Relaxed crystal structures

KSnSiP2 (C2/m), relaxed in r2SCAN+rVV10:
{"group": "C2/m", "cell": {"a": 17.838, "b": 3.692, "c": 9.049, "beta": 113.52}, "sites": [["K", "4i", 0.1658, 0, 0.716], ["Sn", "4i", 0.3659, 0, 0.6602], ["Si", "4i", 0.052, 0, 0.9562], ["P", "4i", 0.5312, 0, 0.793], ["P", "4i", 0.832, 0, 0.8254]]}

NaSnSi3P4 (C2/m), relaxed in r2SCAN+rVV10:
{"group": "C2/m", "cell": {"a": 15.717, "b": 3.596, "c": 14.577, "beta": 102.33}, "sites": [["Na", "4i", 0.8459, 0, 0.3424], ["Sn", "4i", 0.114, 0, 0.4298], ["Si", "4i", 0.0737, 0, 0.9929], ["Si", "4i", 0.6323, 0, 0.2021], ["Si", "4i", 0.49, 0, 0.2206], ["P", "4i", 0.6561, 0, 0.0547], ["P", "4i", 0.9089, 0, 0.157], ["P", "4i", 0.1954, 0, 0.2842], ["P", "4i", 0.4971, 0, 0.3737]]}

NaSnSi3P4 (C2/m), relaxed in r2SCAN+rVV10:
{"group": "C2/m", "cell": {"a": 15.7, "b": 3.591, "c": 14.964, "beta": 108.6}, "sites": [["Na", "4i", 0.3281, 0, 0.3566], ["Sn", "4i", 0.0958, 0, 0.4301], ["Si", "4i", 0.9222, 0, 0.9915], ["Si", "4i", 0.4658, 0, 0.2012], ["Si", "4i", 0.6182, 0, 0.2216], ["P", "4i", 0.3696, 0, 0.0524], ["P", "4i", 0.1695, 0, 0.1599], ["P", "4i", 0.942, 0, 0.2824], ["P", "4i", 0.686, 0, 0.3758]]}

LiSnSi3P4 (C2/m), relaxed in r2SCAN+rVV10:
{"group": "C2/m", "cell": {"a": 14.915, "b": 3.572, "c": 14.334, "beta": 102.69}, "sites": [["Li", "4i", 0.8557, 0, 0.3468], ["Sn", "4i", 0.1204, 0, 0.4389], ["Si", "4i", 0.0774, 0, 0.9937], ["Si", "4i", 0.6433, 0, 0.2082], ["Si", "4i", 0.4926, 0, 0.2236], ["P", "4i", 0.6646, 0, 0.0569], ["P", "4i", 0.9065, 0, 0.1596], ["P", "4i", 0.2102, 0, 0.2938], ["P", "4i", 0.4959, 0, 0.3783]]}
